Relaxed structures: R-3m B13C2(01-12) on I4mm BaSrTi2O6(100) [perovskite (110)]

3 cells of B13C2(01-12) on 2 of BaSrTi2O6(100), with [2-1-10] along [010]; the film is strained by +2.0% and −1.2% in the plane and −0.6% along its normal. The learned potential PET-MAD placed the film on the substrate, for up to three pairs of terminations. DFT then relaxed up to 6 Å on each side of the interface, with the rest of the substrate held and the rest of the film rigid, and the same atoms of each slab alone.

The interface (117 B, 14 Ba, 18 C, 84 O, 14 Sr and 28 Ti atoms), relaxed in r2SCAN+rVV10:
275
Lattice="5.5771 0 0 0 15.8559 0 0 0 44.8" pbc="T T F"
O 1.207 2.054 7.113
O 4.337 5.779 7.112
O 1.207 9.982 7.113
O 4.337 13.707 7.112
Ba 5.574 7.88 8.035
Ba 5.574 15.808 8.035
O 2.77 7.865 8.157
O 2.77 15.793 8.157
Ti 2.512 1.963 8.273
O 2.804 3.895 8.272
Sr 5.548 3.917 8.284
Ti 3.041 5.895 8.281
Ti 2.512 9.891 8.273
O 2.804 11.822 8.272
Sr 5.548 11.845 8.284
Ti 3.041 13.823 8.281
O 4.341 1.905 9.488
O 1.213 5.858 9.467
O 4.341 9.833 9.488
O 1.213 13.786 9.467
O 1.497 1.866 9.762
O 4.062 5.955 9.768
O 1.497 9.794 9.762
O 4.062 13.883 9.768
Ti 5.515 1.982 10.997
Ba 2.774 3.931 11.038
O 5.566 3.871 10.994
Ti 0.052 5.98 10.995
O 0.016 7.843 11.005
Sr 2.796 7.917 11.03
Ti 5.515 9.91 10.997
O 5.566 11.799 10.994
Ba 2.774 11.859 11.038
Ti 0.052 13.908 10.995
O 0.016 15.771 11.005
Sr 2.796 15.845 11.03
O 1.398 1.908 12.4
O 4.179 1.908 12.4
O 1.391 5.872 12.408
O 4.186 5.872 12.408
O 1.398 9.836 12.4
O 4.179 9.836 12.4
O 1.391 13.8 12.408
O 4.186 13.8 12.408
Ti 2.788 1.984 13.798
O 2.788 3.88 13.798
Sr 0 3.954 13.798
Ti 2.788 5.948 13.798
O 2.788 7.844 13.798
Ba 0 7.895 13.798
Ti 2.788 9.912 13.798
O 2.788 11.808 13.798
Sr 0 11.882 13.798
Ti 2.788 13.876 13.798
Ba 0 15.823 13.798
O 2.788 15.772 13.798
O 1.398 1.908 15.196
O 4.179 1.908 15.196
O 1.391 5.872 15.189
O 4.186 5.872 15.189
O 1.398 9.836 15.196
O 4.179 9.836 15.196
O 1.391 13.8 15.189
O 4.186 13.8 15.189
Ti 0 1.984 16.587
O 0 3.88 16.587
Ba 2.788 3.931 16.587
Ti 0 5.948 16.587
O 0 7.844 16.587
Sr 2.788 7.918 16.587
Ti 0 9.912 16.587
O 0 11.808 16.587
Ba 2.788 11.859 16.587
Ti 0 13.876 16.587
O 0 15.772 16.587
Sr 2.788 15.846 16.587
O 1.398 1.908 17.977
O 4.179 1.908 17.977
O 1.391 5.872 17.985
O 4.186 5.872 17.985
O 1.398 9.836 17.977
O 4.179 9.836 17.977
O 1.391 13.8 17.985
O 4.186 13.8 17.985
Ti 2.788 1.984 19.375
O 2.788 3.88 19.375
Sr 0 3.954 19.375
Ti 2.788 5.948 19.375
O 2.788 7.844 19.375
Ba 0 7.895 19.375
Ti 2.788 9.912 19.375
O 2.788 11.808 19.375
Sr 0 11.882 19.375
Ti 2.788 13.876 19.375
Ba 0 15.823 19.375
O 2.788 15.772 19.375
O 1.412 1.884 20.845
O 1.357 5.88 20.769
O 4.141 5.893 20.836
O 4.223 9.864 20.752
O 1.389 13.845 20.807
O 4.171 13.836 20.835
O 4.178 1.901 20.851
O 1.447 9.815 20.857
Ti 0.012 1.912 22.149
Ba 2.801 3.913 22.122
Ti 5.555 5.919 22.123
Sr 2.781 7.897 22.108
Ti 0.014 9.887 22.122
O 0.027 11.825 22.148
Ba 2.793 11.886 22.125
O 0.02 3.883 22.177
O 5.539 7.861 22.195
Ti 0.019 13.841 22.166
Sr 2.79 15.81 22.151
O 5.545 15.795 22.252
O 4.058 9.863 23.436
O 1.428 5.926 23.494
O 1.405 13.836 23.608
O 1.403 1.865 23.713
O 4.301 5.808 23.745
O 4.288 13.716 23.705
O 4.288 1.949 23.755
O 1.202 9.854 23.76
O 2.664 3.896 24.765
Sr 0.106 3.963 24.819
Ti 2.679 5.932 24.803
O 2.818 7.844 24.763
Ti 2.856 9.947 24.758
O 2.684 11.802 24.839
O 2.872 15.714 24.812
Ti 2.841 2.034 24.883
Ti 2.834 13.877 24.854
Ba 5.547 7.859 25.025
Sr 0.043 11.872 25.043
Ba 0.058 15.809 25.16
O 4.19 10.061 26.141
O 1.607 5.849 26.331
O 1.49 13.595 26.506
O 2.552 1.518 26.761
C 3.998 13.772 26.884
C 4.143 3.441 27.041
B 2.212 8.465 27.229
B 2.734 2.878 27.393
B 2.611 13.102 27.372
B 5.37 2.623 27.468
B 3.965 9.83 27.497
B 1.041 5.364 27.583
B 4.831 4.652 27.658
C 3.504 8.247 27.738
B 5.133 13.213 27.725
B 0.819 9.045 27.754
B 3.944 14.945 27.765
B 1.154 3.599 27.893
B 4.987 8.059 27.921
B 1.211 14.234 27.91
B 1.168 10.718 27.972
B 1.092 0.058 28.078
B 2.674 1.073 28.25
B 5.368 1.102 28.262
B 2.603 11.594 28.317
B 5.36 6.409 28.358
B 5.361 11.652 28.391
C 3.997 0.286 28.621
C 4.004 10.867 28.63
B 2.783 6.045 28.708
C 4.13 5.527 28.755
B 2.288 7.941 29.039
B 2.153 2.715 29.115
B 2.159 13.174 29.11
B 0.356 2.638 29.174
B 0.445 7.886 29.239
B 0.368 13.207 29.159
B 1.253 1.13 29.341
B 1.274 6.313 29.255
B 1.246 11.669 29.416
B 4.037 10.172 30.122
B 4.025 15.434 30.126
B 4.05 4.817 30.197
B 3.14 3.299 30.387
B 4.937 3.287 30.396
B 3.144 8.613 30.391
B 4.929 8.616 30.392
B 3.14 13.866 30.375
B 4.921 13.893 30.394
C 1.273 0.286 30.727
C 1.27 5.573 30.719
C 1.256 10.839 30.773
B 2.622 4.819 31.191
B 5.481 4.83 31.178
B 2.622 10.118 31.189
B 5.466 10.129 31.178
B 2.62 15.394 31.17
B 5.476 15.414 31.152
B 1.271 1.423 31.63
B 4.041 2.301 31.605
B 1.271 6.708 31.63
B 4.039 7.585 31.599
B 1.271 11.993 31.63
B 4.044 12.882 31.595
B 4.042 0.536 31.696
B 4.042 5.821 31.696
B 4.042 11.106 31.696
B 2.612 3.294 32.098
B 5.484 3.308 32.102
B 2.612 8.58 32.098
B 5.484 8.593 32.102
B 2.612 13.865 32.098
B 5.484 13.879 32.102
C 1.259 2.556 32.523
C 1.259 7.841 32.523
C 1.259 13.126 32.523
B 3.16 4.815 32.892
B 4.945 4.803 32.893
B 3.16 10.1 32.892
B 4.945 10.088 32.893
B 3.16 15.386 32.892
B 4.945 15.373 32.893
B 4.043 3.245 33.134
B 4.043 8.531 33.134
B 4.043 13.816 33.134
B 1.257 1.772 33.91
B 1.257 7.057 33.91
B 1.257 12.342 33.91
B 0.357 0.208 34.109
B 2.163 0.209 34.115
B 0.357 5.493 34.109
B 2.163 5.494 34.115
B 0.357 10.779 34.109
B 2.163 10.78 34.115
C 4.047 2.501 34.569
C 4.047 7.786 34.569
C 4.047 13.072 34.569
B 2.693 1.729 34.883
B 5.4 1.729 34.881
B 2.693 7.014 34.883
B 5.4 7.014 34.881
B 2.693 12.299 34.883
B 5.4 12.299 34.881
B 1.25 2.734 35.407
B 1.257 4.476 35.357
B 1.25 8.019 35.407
B 1.257 9.761 35.357
B 1.25 13.304 35.407
B 1.257 15.047 35.357
B 2.695 0.2 35.809
B 5.391 0.223 35.803
B 4.101 3.335 35.811
B 2.695 5.486 35.809
B 5.391 5.509 35.803
B 4.101 8.62 35.811
B 2.695 10.771 35.809
B 5.391 10.794 35.803
B 4.101 13.905 35.811
C 4.036 4.841 36.294
C 4.036 10.126 36.294
C 4.036 15.412 36.294
B 0.369 1.732 36.642
B 2.118 1.729 36.624
B 0.369 7.017 36.642
B 2.118 7.015 36.624
B 0.369 12.303 36.642
B 2.118 12.3 36.624
B 1.245 0.273 36.689
B 1.245 5.558 36.689
B 1.245 10.843 36.689
B 3.415 2.211 37.45
B 4.388 4.001 37.435
B 3.415 7.496 37.45
B 4.388 9.287 37.435
B 3.415 12.781 37.45
B 4.388 14.572 37.435
B 4.892 2.551 37.671
B 4.892 7.837 37.671
B 4.892 13.122 37.671

The strained slab of R-3m B13C2(01-12) alone (117 B and 18 C atoms), relaxed in r2SCAN+rVV10:
135
Lattice="5.5771 0 0 0 15.8559 0 0 0 24" pbc="T T F"
C 4.064 3.028 6.577
C 4.066 8.313 6.577
C 4.064 13.598 6.577
B 2.717 2.643 7.13
B 5.412 2.642 7.132
B 2.718 7.928 7.131
B 5.414 7.927 7.132
B 2.718 13.212 7.132
B 5.413 13.213 7.131
B 4.072 4.297 7.221
B 4.066 9.582 7.221
B 4.071 14.867 7.221
B 1.276 3.536 7.549
B 1.278 8.822 7.549
B 1.274 14.107 7.549
B 1.284 5.174 7.795
B 1.277 10.46 7.795
B 1.287 15.744 7.795
B 2.72 1.03 8.015
B 5.407 1.038 8.021
B 2.721 6.316 8.016
B 5.409 6.322 8.021
B 2.721 11.604 8.018
B 5.408 11.604 8.019
C 4.069 0.212 8.123
C 4.069 5.497 8.123
C 4.065 10.782 8.123
B 0.401 2.542 8.774
B 2.156 2.538 8.772
B 0.402 7.827 8.774
B 2.157 7.824 8.772
B 0.399 13.11 8.774
B 2.154 13.111 8.773
B 1.275 1.014 9.025
B 1.277 6.299 9.025
B 1.276 11.584 9.025
B 4.066 4.741 9.72
B 4.065 10.026 9.72
B 4.066 15.312 9.72
B 3.187 3.187 9.995
B 4.947 3.19 9.998
B 3.187 8.472 9.995
B 4.947 8.476 9.997
B 3.186 13.758 9.995
B 4.946 13.76 9.997
C 1.278 0.146 10.37
C 1.279 5.431 10.37
C 1.279 10.717 10.37
B 2.644 4.717 10.771
B 5.488 4.722 10.771
B 2.644 10.003 10.771
B 5.488 10.008 10.77
B 2.644 15.288 10.771
B 5.488 15.292 10.77
B 1.29 1.318 11.226
B 4.066 2.195 11.222
B 1.29 6.603 11.226
B 4.066 7.48 11.222
B 1.29 11.888 11.226
B 4.066 12.765 11.222
B 4.061 0.431 11.292
B 4.061 5.716 11.292
B 4.061 11.002 11.292
B 2.631 3.19 11.694
B 5.503 3.203 11.698
B 2.631 8.475 11.694
B 5.503 8.488 11.698
B 2.631 13.76 11.694
B 5.503 13.774 11.698
C 1.278 2.451 12.12
C 1.278 7.736 12.12
C 1.278 13.021 12.12
B 3.179 4.71 12.488
B 4.964 4.698 12.489
B 3.179 9.995 12.488
B 4.964 9.983 12.489
B 3.179 15.281 12.488
B 4.964 15.268 12.489
B 4.062 3.14 12.73
B 4.062 8.426 12.73
B 4.062 13.711 12.73
B 1.276 1.667 13.507
B 1.276 6.952 13.507
B 1.276 12.237 13.507
B 0.376 0.103 13.706
B 2.182 0.104 13.711
B 0.376 5.388 13.706
B 2.182 5.39 13.711
B 0.376 10.674 13.706
B 2.182 10.675 13.711
C 4.066 2.396 14.165
C 4.066 7.681 14.165
C 4.066 12.967 14.165
B 2.712 1.624 14.48
B 5.418 1.624 14.477
B 2.712 6.909 14.48
B 5.418 6.909 14.477
B 2.712 12.195 14.48
B 5.418 12.194 14.477
B 1.269 2.629 15.003
B 1.276 4.371 14.953
B 1.269 7.914 15.003
B 1.276 9.656 14.953
B 1.269 13.199 15.003
B 1.276 14.942 14.953
B 2.713 0.095 15.406
B 5.41 0.118 15.399
B 4.12 3.23 15.407
B 2.713 5.381 15.406
B 5.41 5.404 15.399
B 4.12 8.515 15.407
B 2.713 10.666 15.406
B 5.41 10.689 15.399
B 4.12 13.8 15.407
C 4.054 4.736 15.89
C 4.054 10.021 15.89
C 4.054 15.307 15.89
B 0.388 1.627 16.238
B 2.137 1.625 16.22
B 0.388 6.912 16.238
B 2.137 6.91 16.22
B 0.388 12.198 16.238
B 2.137 12.195 16.22
B 1.264 0.168 16.286
B 1.264 5.453 16.286
B 1.264 10.739 16.286
B 3.434 2.106 17.046
B 4.407 3.896 17.032
B 3.434 7.391 17.046
B 4.407 9.182 17.032
B 3.434 12.677 17.046
B 4.407 14.467 17.032
B 4.911 2.447 17.267
B 4.911 7.732 17.267
B 4.911 13.017 17.267
